Relaxed surfaces of Hf7TiO16 (P-1)

Miller indices refer to the conventional cell with roughly a = 8.4 Å, b = 8.5 Å, c = 9.5 Å, alpha = 111.0°, beta = 107.6°, gamma = 105.0°. A slab's termination, or an adsorbate's site, needn't be the most stable one. Unless it was free, the lattice is the bulk crystal's, which may come from another functional.

A (11-3) slab with NH3 added as an adsorbate (3 H, 42 Hf, 1 N, 96 O and 6 Ti atoms), relaxed in r2SCAN with the first 48 atoms held:
148
Lattice="13.3947 0 0 6.4745 12.971 0 0 0 23.884" pbc="T T F"
O 3.068 4.328 6.289
O 12.954 10.841 6.297
O 6.274 10.859 6.321
O 9.744 4.391 6.363
O 12.066 6.324 6.413
O 6.72 3.479 6.79
O 13.515 3.496 6.763
O 9.892 10.022 6.808
O 16.697 10.018 6.759
O 8.203 0.186 6.894
O 1.653 0.263 6.866
O 4.783 6.663 6.873
Hf 4.788 4.446 7.204
Hf 11.564 4.499 7.191
O 14.567 8.834 7.211
Hf 14.718 10.945 7.206
Hf 7.993 11.121 7.217
O 4.54 2.291 7.345
O 11.348 2.383 7.282
O 11.916 0.022 7.364
O 8.538 6.671 7.365
Hf 6.58 1.545 7.484
Hf 13.321 1.593 7.474
O 15.2 6.458 7.476
Hf 16.522 8.071 7.479
O 7.808 9.004 7.542
O 11.624 12.957 7.452
Hf 13.256 7.288 7.642
Ti 9.531 8.297 7.63
Hf 15.12 4.422 7.726
Hf 11.601 10.905 7.704
Ti 3.338 0.888 7.832
Hf 10.024 0.881 7.774
Hf 8.423 4.459 7.769
Hf 6.545 7.367 7.754
Hf 18.276 10.975 7.76
O 11.67 8.617 8.141
O 8.579 2.35 8.239
O 5.105 8.812 8.242
O 1.914 2.283 8.267
O 6.486 5.424 8.421
O 13.054 5.369 8.544
O 16.333 11.888 8.493
O 9.603 11.971 8.481
O 3.617 4.592 8.789
O 13.506 11.009 8.778
O 6.769 11.258 8.797
O 10.281 4.733 8.85
O 6.412 1.77 9.446
O 13.085 1.856 9.438
O 9.589 8.357 9.446
O 16.302 8.323 9.46
O 3.597 1.161 9.782
O 10.293 1.157 9.803
O 6.832 7.629 9.815
O 13.507 7.627 9.839
O 8.148 4.193 10.046
O 11.337 10.653 9.975
O 14.841 4.245 10.054
O 17.994 10.723 10.072
Hf 1.63 2.064 10.336
Hf 8.359 2.073 10.338
Hf 11.591 8.547 10.291
Hf 4.85 8.556 10.335
O 8.2 0.003 10.471
O 4.691 6.521 10.504
O 1.424 0.063 10.564
Hf 6.661 5.553 10.571
Hf 13.304 5.584 10.597
O 11.289 6.502 10.556
Ti 16.469 12.018 10.63
Hf 9.835 12.061 10.569
Ti 10.137 5.047 10.748
O 5.315 4.02 10.809
Hf 3.373 4.994 10.809
O 15.32 10.56 10.832
Hf 6.548 11.506 10.804
Hf 13.302 11.481 10.782
O 11.924 4.084 10.893
O 8.517 10.526 10.866
Hf 5.099 2.015 11.036
Hf 11.767 2.013 11.046
Hf 8.335 8.496 11.061
Hf 15.043 8.519 11.133
O 8.612 6.33 11.309
O 11.763 12.817 11.327
O 18.453 12.857 11.347
O 15.268 6.399 11.43
O 3.133 2.913 11.59
O 9.836 2.926 11.583
O 6.379 9.421 11.572
O 13.105 9.436 11.56
O 7.04 2.211 11.948
O 13.712 2.313 11.938
O 10.298 8.721 11.929
O 17.021 8.673 11.982
O 16.302 12.387 12.519
O 6.426 5.876 12.574
O 13.082 6.066 12.606
O 9.588 12.507 12.583
O 13.568 11.696 12.829
O 3.622 5.049 12.891
O 10.279 5.176 12.893
O 6.787 11.671 12.941
O 4.81 1.814 13.112
O 8.114 8.243 13.136
O 11.546 1.746 13.151
O 14.905 8.454 13.292
Ti 3.39 3.195 13.536
Hf 10.106 3.211 13.606
Hf 8.337 6.089 13.613
Hf 6.698 9.713 13.612
Hf 11.474 12.645 13.649
Hf 18.18 12.581 13.601
Hf 15 6.149 13.673
Hf 13.314 9.775 13.734
O 11.377 10.607 13.84
Hf 6.794 2.51 13.905
Hf 13.535 2.54 13.9
O 8.201 4.064 13.947
O 14.965 4.102 13.912
Ti 17.131 8.746 13.873
Hf 10.071 8.989 13.897
O 18.142 10.445 13.889
O 2.178 1.8 14.049
O 5.45 8.096 14.044
O 8.786 1.718 14.163
Hf 5.236 5.915 14.171
Hf 11.884 6.117 14.182
O 12.024 8.242 14.205
Hf 8.414 12.632 14.168
Hf 15.01 12.601 14.174
O 5.106 3.821 14.523
O 11.92 3.91 14.499
O 16.742 6.949 14.546
O 8.443 10.4 14.512
O 6.599 0.61 14.609
O 13.388 0.605 14.604
O 9.905 7.039 14.629
O 14.361 10.827 15.045
O 16.832 12.573 15.016
O 6.962 6.143 15.068
O 13.651 6.224 15.09
O 10.142 12.728 15.088
H 15.607 9.957 15.733
N 16.502 9.43 15.839
H 17.167 10.094 16.22
H 16.368 8.665 16.489

A (11-3) slab (42 Hf, 96 O and 6 Ti atoms), relaxed in r2SCAN with the first 48 atoms held:
144
Lattice="13.3947 0 0 6.4745 12.971 0 0 0 23.884" pbc="T T F"
O 3.068 4.328 6.289
O 12.954 10.841 6.297
O 6.274 10.859 6.321
O 9.744 4.391 6.363
O 12.066 6.324 6.413
O 6.72 3.479 6.79
O 13.515 3.496 6.763
O 9.892 10.022 6.808
O 16.697 10.018 6.759
O 8.203 0.186 6.894
O 1.653 0.263 6.866
O 4.783 6.663 6.873
Hf 4.788 4.446 7.204
Hf 11.564 4.499 7.191
O 14.567 8.834 7.211
Hf 14.718 10.945 7.206
Hf 7.993 11.121 7.217
O 4.54 2.291 7.345
O 11.348 2.383 7.282
O 11.916 0.022 7.364
O 8.538 6.671 7.365
Hf 6.58 1.545 7.484
Hf 13.321 1.593 7.474
O 15.2 6.458 7.476
Hf 16.522 8.071 7.479
O 7.808 9.004 7.542
O 11.624 12.957 7.452
Hf 13.256 7.288 7.642
Ti 9.531 8.297 7.63
Hf 15.12 4.422 7.726
Hf 11.601 10.905 7.704
Ti 3.338 0.888 7.832
Hf 10.024 0.881 7.774
Hf 8.423 4.459 7.769
Hf 6.545 7.367 7.754
Hf 18.276 10.975 7.76
O 11.67 8.617 8.141
O 8.579 2.35 8.239
O 5.105 8.812 8.242
O 1.914 2.283 8.267
O 6.486 5.424 8.421
O 13.054 5.369 8.544
O 16.333 11.888 8.493
O 9.603 11.971 8.481
O 3.617 4.592 8.789
O 13.506 11.009 8.778
O 6.769 11.258 8.797
O 10.281 4.733 8.85
O 6.415 1.759 9.449
O 13.089 1.851 9.439
O 9.585 8.355 9.449
O 16.31 8.314 9.452
O 3.594 1.16 9.787
O 10.29 1.156 9.803
O 6.835 7.63 9.813
O 13.5 7.624 9.83
O 8.152 4.194 10.049
O 11.335 10.652 9.975
O 14.842 4.239 10.054
O 17.994 10.717 10.068
Hf 1.632 2.065 10.34
Hf 8.36 2.071 10.34
Hf 11.582 8.545 10.292
Hf 4.874 8.552 10.312
O 8.205 -0.001 10.498
O 4.698 6.524 10.525
O 1.424 0.063 10.589
Hf 6.663 5.548 10.578
Hf 13.302 5.575 10.596
O 11.288 6.501 10.567
Ti 16.468 12.01 10.632
Hf 9.834 12.06 10.573
O 5.309 4.017 10.797
Hf 3.374 4.991 10.812
Ti 10.134 5.042 10.753
O 15.313 10.55 10.818
Hf 6.545 11.503 10.807
Hf 13.3 11.476 10.788
O 11.921 4.081 10.886
O 8.509 10.527 10.86
Hf 5.1 2.015 11.046
Hf 11.768 2.009 11.047
Hf 8.333 8.5 11.073
Hf 15.021 8.507 11.094
O 8.607 6.335 11.318
O 11.76 12.812 11.332
O 18.451 12.857 11.339
O 15.267 6.399 11.41
O 3.138 2.92 11.598
O 9.838 2.922 11.585
O 6.373 9.421 11.573
O 13.102 9.427 11.556
O 7.039 2.228 11.948
O 13.713 2.321 11.938
O 10.293 8.737 11.933
O 17.018 8.697 11.937
O 16.32 12.321 12.535
O 6.437 5.794 12.588
O 13.097 6.042 12.607
O 9.59 12.459 12.596
O 13.549 11.681 12.84
O 3.6 5.079 12.905
O 10.27 5.162 12.89
O 6.723 11.627 12.964
O 11.55 1.73 13.149
O 4.818 1.797 13.118
O 8.103 8.24 13.144
O 14.932 8.435 13.244
Ti 3.394 3.192 13.552
Hf 10.103 3.2 13.613
Hf 8.328 6.077 13.623
Hf 6.664 9.685 13.633
Hf 18.179 12.592 13.617
Hf 15.003 6.144 13.68
Hf 13.347 9.763 13.744
Hf 11.482 12.629 13.658
O 5.399 8.048 13.844
Ti 17.072 8.754 13.754
Hf 6.807 2.488 13.912
Hf 13.547 2.534 13.902
O 14.976 4.093 13.934
Hf 10.08 8.98 13.906
O 11.402 10.593 13.907
O 2.191 1.788 14.04
O 8.211 4.06 14.02
O 18.065 10.381 14.02
O 8.779 1.699 14.109
Hf 5.216 5.93 14.169
Hf 11.887 6.106 14.18
O 12.035 8.218 14.176
Hf 8.42 12.605 14.182
Hf 15.038 12.553 14.195
O 5.085 3.818 14.519
O 11.924 3.896 14.493
O 8.425 10.388 14.513
O 6.612 0.583 14.622
O 13.407 0.599 14.597
O 9.906 7.033 14.625
O 16.711 7.028 14.577
O 14.535 10.729 14.972
O 16.858 12.659 15.022
O 6.935 6.194 15.064
O 13.65 6.211 15.087
O 10.14 12.723 15.096
